Relaxed crystal structures

Cu2ZnO4 (Fd-3m), no spin, relaxed in r2SCAN:
{"group": "Fd-3m", "origin": 2, "cell": {"a": 8.28}, "sites": [["Zn", "8a", 0.125, 0.125, 0.125], ["Cu", "16d", 0.5, 0.5, 0.5], ["O", "32e", 0.2615, 0.2615, 0.2615]]}

NaCuO2 (R-3m), relaxed in r2SCAN:
{"group": "R-3m", "cell": {"a": 2.974, "c": 15.698}, "sites": [["Na", "3a", 0, 0, 0], ["Cu", "3b", 0, 0, 0.5], ["O", "6c", 0, 0, 0.2334]]}

LiCuO2 (P63mc), relaxed in r2SCAN:
{"group": "P6_3mc", "cell": {"a": 2.873, "c": 9.668}, "sites": [["Cu", "2b", "2/3", "1/3", 0], ["Li", "2b", "1/3", "2/3", 0.2414], ["O", "2b", "1/3", "2/3", 0.8864], ["O", "2a", 0, 0, 0.1136]]}

LiCuO2 (P3m1), relaxed in r2SCAN:
{"group": "P3m1", "cell": {"a": 2.881, "c": 23.889}, "sites": [["O", "1a", 0, 0, 0], ["Cu", "1c", "2/3", "1/3", 0.0461], ["O", "1b", "1/3", "2/3", 0.0917], ["Li", "1a", 0, 0, 0.1448], ["O", "1c", "2/3", "1/3", 0.1993], ["Cu", "1b", "1/3", "2/3", 0.2446], ["O", "1a", 0, 0, 0.2903], ["Li", "1c", "2/3", "1/3", 0.3433], ["O", "1b", "1/3", "2/3", 0.3979], ["Cu", "1a", 0, 0, 0.4432], ["O", "1c", "2/3", "1/3", 0.4889], ["Li", "1b", "1/3", "2/3", 0.5419], ["O", "1a", 0, 0, 0.5965], ["Cu", "1c", "2/3", "1/3", 0.6418], ["O", "1b", "1/3", "2/3", 0.6875], ["Li", "1a", 0, 0, 0.7401], ["O", "1c", "2/3", "1/3", 0.7979], ["Cu", "1a", 0, 0, 0.844], ["O", "1b", "1/3", "2/3", 0.8896], ["Li", "1c", "2/3", "1/3", 0.9422]]}

LiCuO2 (Fd-3m), relaxed in r2SCAN:
{"group": "Fd-3m", "origin": 2, "cell": {"a": 8.176}, "sites": [["Li", "16c", 0, 0, 0], ["Cu", "16d", 0.5, 0.5, 0.5], ["O", "32e", 0.2568, 0.2568, 0.2568]]}
